Relaxed structures: Ag(111) on SnO2(110) (rutile structure)

The metal film is strained to fit the substrate, and the learned potential PET-MAD placed it. DFT then relaxed the substrate's upper half and the film's two nearest planes, with the rest of the film rigid.

The substrate's slab alone (48 O and 24 Sn atoms), relaxed in r2SCAN+rVV10:
72
Lattice="-6.7118 3.1974 0 -6.7118 -9.5923 0 0 0 29.3616" pbc="T T F"
O -10.069 -6.395 5.5
O -10.069 -3.197 5.5
O -3.357 -3.197 5.5
O -3.357 0 5.5
O -7.956 -7.994 6.657
O -12.18 -4.796 6.657
Sn -10.068 -4.796 6.672
O -7.956 -4.796 6.657
O -5.468 -4.796 6.657
Sn -3.356 -4.796 6.672
O -7.956 -1.599 6.657
O -5.468 -1.599 6.657
Sn -3.356 -1.599 6.672
O -1.244 -1.599 6.657
O -5.468 1.599 6.657
Sn -3.356 1.599 6.672
Sn -6.712 -6.395 6.886
Sn -6.712 -3.198 6.886
Sn -6.712 0 6.886
Sn 0 0 6.886
O -10.067 -6.395 8.12
O -10.067 -3.198 8.12
O -3.355 -3.198 8.12
O -3.355 0 8.12
O -6.712 -6.395 8.879
O -6.712 -3.197 8.879
O -6.712 0 8.879
O 0 0 8.879
O -8.764 -7.994 10.178
Sn -6.712 -7.994 10.178
Sn -10.068 -6.395 10.178
O -11.371 -4.796 10.178
O -8.764 -4.796 10.178
Sn -6.712 -4.796 10.178
O -4.66 -4.796 10.178
Sn -10.068 -3.197 10.178
Sn -3.356 -3.197 10.178
O -8.764 -1.599 10.178
Sn -6.712 -1.599 10.178
O -4.66 -1.599 10.178
O -2.052 -1.599 10.178
Sn -3.356 0 10.178
Sn -6.712 1.599 10.178
O -4.66 1.599 10.178
O -6.712 -6.395 11.476
O -6.712 -3.197 11.476
O -6.712 0 11.476
O 0 0 11.476
O -10.069 -6.395 12.235
O -10.069 -3.197 12.235
O -3.357 -3.197 12.235
O -3.357 0 12.235
Sn -6.713 -6.395 13.468
Sn -6.713 -3.197 13.468
Sn -6.713 0 13.468
Sn -0.001 0 13.468
O -7.957 -7.994 13.697
O -12.181 -4.796 13.698
Sn -10.069 -4.796 13.682
O -7.957 -4.796 13.697
O -5.469 -4.796 13.698
Sn -3.357 -4.796 13.682
O -7.957 -1.599 13.697
O -5.469 -1.599 13.698
Sn -3.357 -1.599 13.682
O -1.246 -1.599 13.697
O -5.469 1.599 13.698
Sn -3.357 1.599 13.682
O -10.068 -6.395 14.854
O -10.068 -3.197 14.854
O -3.357 -3.197 14.854
O -3.357 0 14.854

The strained film alone (48 Ag atoms), relaxed in r2SCAN+rVV10:
48
Lattice="-6.7118 3.1974 0 -6.7118 -9.5923 0 0 0 29.3616" pbc="T T F"
Ag -7.818 -8.554 17.175
Ag -6.14 -6.156 17.175
Ag -8.937 -5.889 17.175
Ag -11.733 -5.623 17.175
Ag -4.462 -3.758 17.175
Ag -7.259 -3.491 17.175
Ag -10.055 -3.225 17.175
Ag -2.784 -1.36 17.175
Ag -5.581 -1.093 17.175
Ag -8.378 -0.827 17.175
Ag -3.903 1.305 17.175
Ag -6.7 1.571 17.175
Ag -6.343 -7.79 19.52
Ag -9.14 -7.523 19.52
Ag -4.665 -5.392 19.52
Ag -7.462 -5.125 19.52
Ag -10.258 -4.859 19.52
Ag -2.987 -2.994 19.52
Ag -5.784 -2.727 19.52
Ag -8.58 -2.461 19.52
Ag -1.309 -0.595 19.52
Ag -4.106 -0.329 19.52
Ag -6.902 -0.063 19.52
Ag -5.224 2.336 19.52
Ag -7.683 -6.753 21.858
Ag -10.48 -6.486 21.858
Ag -13.276 -6.22 21.858
Ag -6.005 -4.355 21.858
Ag -8.802 -4.088 21.858
Ag -11.598 -3.822 21.858
Ag -4.327 -1.957 21.858
Ag -7.124 -1.69 21.858
Ag -9.92 -1.424 21.858
Ag -2.649 0.441 21.858
Ag -5.446 0.708 21.858
Ag -8.242 0.974 21.858
Ag -7.869 -8.44 24.211
Ag -6.192 -6.042 24.211
Ag -8.988 -5.776 24.211
Ag -11.785 -5.509 24.211
Ag -4.514 -3.644 24.211
Ag -7.31 -3.378 24.211
Ag -10.107 -3.111 24.211
Ag -2.836 -1.246 24.211
Ag -5.632 -0.98 24.211
Ag -8.429 -0.713 24.211
Ag -3.954 1.418 24.211
Ag -6.751 1.685 24.211
